Relaxed structures: P4/nmm BiOF(001) on Fm-3m BaSe(100)

8 cells of BiOF(001) on 5 of BaSe(100), with [1-10] along [01-3]; the film is strained by −0.9% and −0.9% in the plane and +1.3% along its normal. The learned potential PET-MAD placed the film on the substrate, for up to three pairs of terminations. DFT then relaxed up to 6 Å on each side of the interface, with the rest of the substrate held and the rest of the film rigid, and the same atoms of each slab alone.

The interface (30 Ba, 48 Bi, 48 F, 48 O and 30 Se atoms), relaxed in r2SCAN+rVV10:
204
Lattice="4.6734 9.3468 0 -9.3468 4.6734 0 0 0 50.4" pbc="T T F"
Se 0.002 0.005 7.197
Ba -2.334 2.34 7.22
Se -4.672 4.679 7.197
Se 0.002 4.679 7.197
Ba -7.008 7.014 7.22
Ba -2.334 7.014 7.22
Ba 2.339 7.014 7.22
Se -4.672 9.352 7.197
Se 0.002 9.352 7.197
Ba -2.334 11.687 7.22
Ba 0.003 0.005 10.45
Ba -4.67 4.679 10.45
Ba 0.003 4.679 10.45
Ba -4.67 9.352 10.45
Ba 0.003 9.352 10.45
Se -2.335 2.343 10.455
Se -7.008 7.017 10.455
Se -2.335 7.017 10.455
Se 2.338 7.017 10.455
Se -2.335 11.69 10.455
Se 0 0 13.77
Ba -2.337 2.337 13.77
Se -4.673 4.673 13.77
Se 0 4.673 13.77
Ba -7.01 7.01 13.77
Ba -2.337 7.01 13.77
Ba 2.337 7.01 13.77
Se -4.673 9.347 13.77
Se 0 9.347 13.77
Ba -2.337 11.684 13.77
Ba 0 0 17.075
Se -2.337 2.337 17.075
Ba -4.673 4.673 17.075
Ba 0 4.673 17.075
Se -7.01 7.01 17.075
Se -2.337 7.01 17.075
Se 2.337 7.01 17.075
Ba -4.673 9.347 17.075
Ba 0 9.347 17.075
Se -2.337 11.684 17.075
Se -4.675 4.677 20.344
Se -4.668 14.017 20.344
Ba -2.335 2.336 20.385
Se -0.01 4.663 20.408
Ba -7.009 7.017 20.392
Ba -2.334 7.027 20.391
Ba 2.337 6.993 20.391
Se -4.672 9.347 20.401
Se 0.013 9.357 20.41
Ba -2.334 11.676 20.393
Ba -4.68 4.718 23.599
Se 2.366 6.948 23.64
Se -2.359 7.071 23.64
Ba -4.66 13.974 23.6
Se -2.333 2.336 23.7
Ba -0.049 4.631 23.691
Se -7.045 6.967 23.706
Ba -4.671 9.347 23.737
Ba 0.056 9.387 23.695
Se -2.295 11.727 23.706
F -5.069 4.908 26.223
F -4.274 13.799 26.224
F -0.256 3.268 26.291
F -6.046 8.929 26.315
F -3.29 9.783 26.314
F 0.263 10.783 26.292
F -1.529 6.135 26.518
F 1.531 7.925 26.519
Bi -7.632 6.488 27.093
Bi -1.705 12.23 27.096
Bi -2.832 4.125 27.218
Bi -4.065 7.651 27.221
Bi 2.838 9.921 27.217
Bi -5.275 11.064 27.218
Bi 0.582 5.323 27.324
Bi -0.58 8.723 27.326
O 0.011 1.242 28.427
O -4.673 3.454 28.429
O -7.01 4.686 28.369
O -2.334 2.352 28.541
O 1.246 3.54 28.524
O -3.476 5.769 28.515
O -5.8 7.004 28.463
O 3.484 8.273 28.511
O -4.671 9.359 28.53
O -1.241 10.503 28.531
O -3.543 11.71 28.463
O -1.1 4.646 28.602
O 2.394 5.904 28.604
O -2.388 8.141 28.608
O 1.104 9.399 28.598
O 0.002 7.024 28.671
Bi -5.293 5.252 29.737
Bi -4.05 13.466 29.735
Bi -0.559 2.88 29.838
Bi -6.417 8.735 29.843
Bi -2.927 9.983 29.847
Bi 0.566 11.163 29.839
Bi -1.803 6.42 29.899
Bi 1.809 7.626 29.896
F -2.904 4.039 30.692
F 0.743 5.233 30.73
F -7.501 6.456 30.655
F -4.089 7.43 30.703
F -0.733 8.812 30.731
F 2.922 10.003 30.691
F -5.253 11.279 30.7
F -1.837 12.254 30.654
F -0.579 2.931 32.611
F -5.253 5.268 32.611
F -1.748 6.436 32.611
F 1.758 7.604 32.611
F -6.421 8.773 32.611
F -2.916 9.941 32.611
F 0.589 11.109 32.611
F -4.084 13.446 32.611
Bi -2.917 4.102 33.465
Bi 0.588 5.27 33.465
Bi -7.59 6.439 33.465
Bi -4.085 7.607 33.465
Bi -0.58 8.775 33.465
Bi 2.925 9.944 33.465
Bi -5.253 11.112 33.465
Bi -1.748 12.28 33.465
O 0.004 1.181 34.778
O -2.333 2.348 34.778
O -4.669 3.517 34.778
O 1.172 3.517 34.778
O -7.006 4.685 34.778
O -1.164 4.686 34.778
O -3.501 5.854 34.778
O 2.341 5.854 34.778
O -5.838 7.022 34.778
O 0.004 7.022 34.778
O -2.333 8.191 34.778
O 3.509 8.19 34.778
O -4.669 9.358 34.778
O 1.173 9.359 34.778
O -1.164 10.527 34.778
O -3.501 11.696 34.778
Bi -0.578 2.934 36.091
Bi -5.252 5.271 36.091
Bi -1.747 6.439 36.091
Bi 1.758 7.608 36.091
Bi -6.42 8.776 36.091
Bi -2.915 9.944 36.091
Bi 0.59 11.113 36.091
Bi -4.083 13.45 36.091
F -2.918 4.098 36.94
F 0.587 5.267 36.94
F -7.592 6.435 36.94
F -4.087 7.603 36.94
F -0.582 8.772 36.94
F 2.923 9.94 36.94
F -5.255 11.108 36.94
F -1.75 12.277 36.94
F -0.55 2.932 38.859
F -5.224 5.269 38.859
F -1.719 6.438 38.859
F 1.786 7.606 38.859
F -6.392 8.774 38.859
F -2.887 9.943 38.859
F 0.618 11.111 38.859
F -4.056 13.448 38.859
Bi -2.961 4.104 39.728
Bi 0.544 5.272 39.728
Bi -7.635 6.441 39.728
Bi -4.129 7.609 39.728
Bi -0.624 8.777 39.728
Bi 2.881 9.946 39.728
Bi -5.298 11.114 39.728
Bi -1.793 12.282 39.728
O -0.017 1.182 41.026
O -2.361 2.35 41.032
O -4.69 3.519 41.026
O 1.145 3.519 41.032
O -7.034 4.687 41.032
O -1.185 4.687 41.026
O -3.529 5.855 41.032
O 2.32 5.856 41.026
O -5.858 7.024 41.026
O -0.024 7.024 41.032
O -2.353 8.193 41.026
O 3.481 8.192 41.032
O -4.697 9.36 41.032
O 1.152 9.361 41.026
O -1.192 10.529 41.032
O -3.522 11.698 41.026
Bi -0.687 2.908 42.346
Bi -5.36 5.245 42.346
Bi -1.855 6.413 42.346
Bi 1.65 7.581 42.346
Bi -6.529 8.75 42.346
Bi -3.024 9.918 42.346
Bi 0.481 11.087 42.346
Bi -4.192 13.423 42.346
F -2.753 4.162 43.159
F 0.752 5.33 43.159
F -7.426 6.498 43.159
F -3.921 7.667 43.159
F -0.416 8.835 43.159
F 3.089 10.003 43.159
F -5.09 11.172 43.159
F -1.585 12.34 43.159

The strained slab of P4/nmm BiOF(001) alone (48 Bi, 48 F and 48 O atoms), relaxed in r2SCAN+rVV10:
144
Lattice="4.6734 9.3468 0 -9.3468 4.6734 0 0 0 30.24" pbc="T T F"
F -0.35 3.039 6.773
F -5.023 5.375 6.772
F -1.996 6.377 6.768
F 1.724 7.838 6.777
F -6.676 8.709 6.767
F -2.947 10.179 6.776
F 0.67 10.876 6.767
F -4.007 13.209 6.776
Bi -2.943 4.177 7.574
Bi 0.61 5.2 7.577
Bi -7.619 6.511 7.576
Bi -4.062 7.541 7.576
Bi -0.526 8.808 7.579
Bi 2.846 9.919 7.575
Bi -5.196 11.141 7.583
Bi -1.831 12.254 7.577
O 0.013 1.188 8.877
O -2.334 2.339 8.872
O -4.659 3.524 8.872
O 1.166 3.522 8.911
O -7.007 4.672 8.873
O -1.174 4.694 8.881
O -3.509 5.86 8.911
O 2.324 5.855 8.876
O -5.846 7.03 8.879
O -0.005 7.04 8.875
O -2.346 8.193 8.878
O 3.511 8.192 8.881
O -4.677 9.375 8.881
O 1.171 9.358 8.91
O -1.162 10.529 8.883
O -3.502 11.695 8.914
Bi -0.629 2.913 10.188
Bi -5.303 5.25 10.188
Bi -1.707 6.464 10.194
Bi 1.753 7.566 10.193
Bi -6.379 8.799 10.194
Bi -2.921 9.903 10.193
Bi 0.576 11.164 10.192
Bi -4.098 13.501 10.193
F -7.59 6.343 11.045
F -4.113 7.721 11.045
F -0.643 8.719 11.048
F 3.012 9.996 11.044
F -5.322 11.048 11.048
F -1.655 12.334 11.046
F -2.914 4.01 11.051
F 0.558 5.384 11.052
F -0.575 2.932 12.971
F -5.248 5.269 12.971
F -1.743 6.437 12.971
F 1.762 7.606 12.971
F -6.416 8.774 12.971
F -2.911 9.943 12.971
F 0.594 11.111 12.971
F -4.08 13.448 12.971
Bi -2.912 4.103 13.825
Bi 0.593 5.272 13.825
Bi -7.586 6.44 13.825
Bi -4.081 7.608 13.825
Bi -0.575 8.777 13.825
Bi 2.93 9.945 13.825
Bi -5.249 11.114 13.825
Bi -1.744 12.282 13.825
O 0.009 1.182 15.139
O -2.328 2.35 15.139
O -4.665 3.519 15.139
O 1.177 3.518 15.139
O -7.002 4.687 15.139
O -1.16 4.687 15.139
O -3.497 5.855 15.139
O 2.345 5.855 15.139
O -5.833 7.024 15.139
O 0.009 7.023 15.139
O -2.328 8.192 15.139
O 3.514 8.192 15.139
O -4.665 9.36 15.139
O 1.177 9.361 15.139
O -1.16 10.528 15.139
O -3.496 11.697 15.139
Bi -0.574 2.936 16.451
Bi -5.247 5.272 16.451
Bi -1.742 6.441 16.451
Bi 1.763 7.609 16.451
Bi -6.416 8.778 16.451
Bi -2.911 9.946 16.451
Bi 0.594 11.114 16.451
Bi -4.079 13.451 16.451
F -2.914 4.1 17.301
F 0.591 5.268 17.301
F -7.587 6.437 17.301
F -4.082 7.605 17.301
F -0.577 8.773 17.301
F 2.928 9.942 17.301
F -5.251 11.11 17.301
F -1.746 12.278 17.301
F -0.546 2.934 19.219
F -5.219 5.271 19.219
F -1.714 6.439 19.219
F 1.791 7.607 19.219
F -6.388 8.776 19.219
F -2.883 9.944 19.219
F 0.622 11.112 19.219
F -4.051 13.449 19.219
Bi -2.957 4.106 20.088
Bi 0.548 5.274 20.088
Bi -7.63 6.442 20.088
Bi -4.125 7.611 20.088
Bi -0.62 8.779 20.088
Bi 2.885 9.947 20.088
Bi -5.293 11.116 20.088
Bi -1.788 12.284 20.088
O -0.012 1.184 21.387
O -2.356 2.352 21.393
O -4.686 3.521 21.387
O 1.149 3.52 21.393
O -7.029 4.689 21.393
O -1.181 4.689 21.387
O -3.524 5.857 21.393
O 2.325 5.857 21.387
O -5.854 7.026 21.387
O -0.019 7.025 21.393
O -2.349 8.194 21.387
O 3.486 8.194 21.393
O -4.693 9.362 21.393
O 1.156 9.362 21.387
O -1.188 10.53 21.393
O -3.517 11.699 21.387
Bi -0.682 2.91 22.707
Bi -5.356 5.246 22.707
Bi -1.851 6.415 22.707
Bi 1.654 7.583 22.707
Bi -6.524 8.751 22.707
Bi -3.019 9.92 22.707
Bi 0.486 11.088 22.707
Bi -4.188 13.425 22.707
F -2.748 4.163 23.519
F 0.757 5.331 23.519
F -7.422 6.5 23.519
F -3.917 7.668 23.519
F -0.412 8.836 23.519
F 3.093 10.005 23.519
F -5.085 11.173 23.519
F -1.58 12.341 23.519
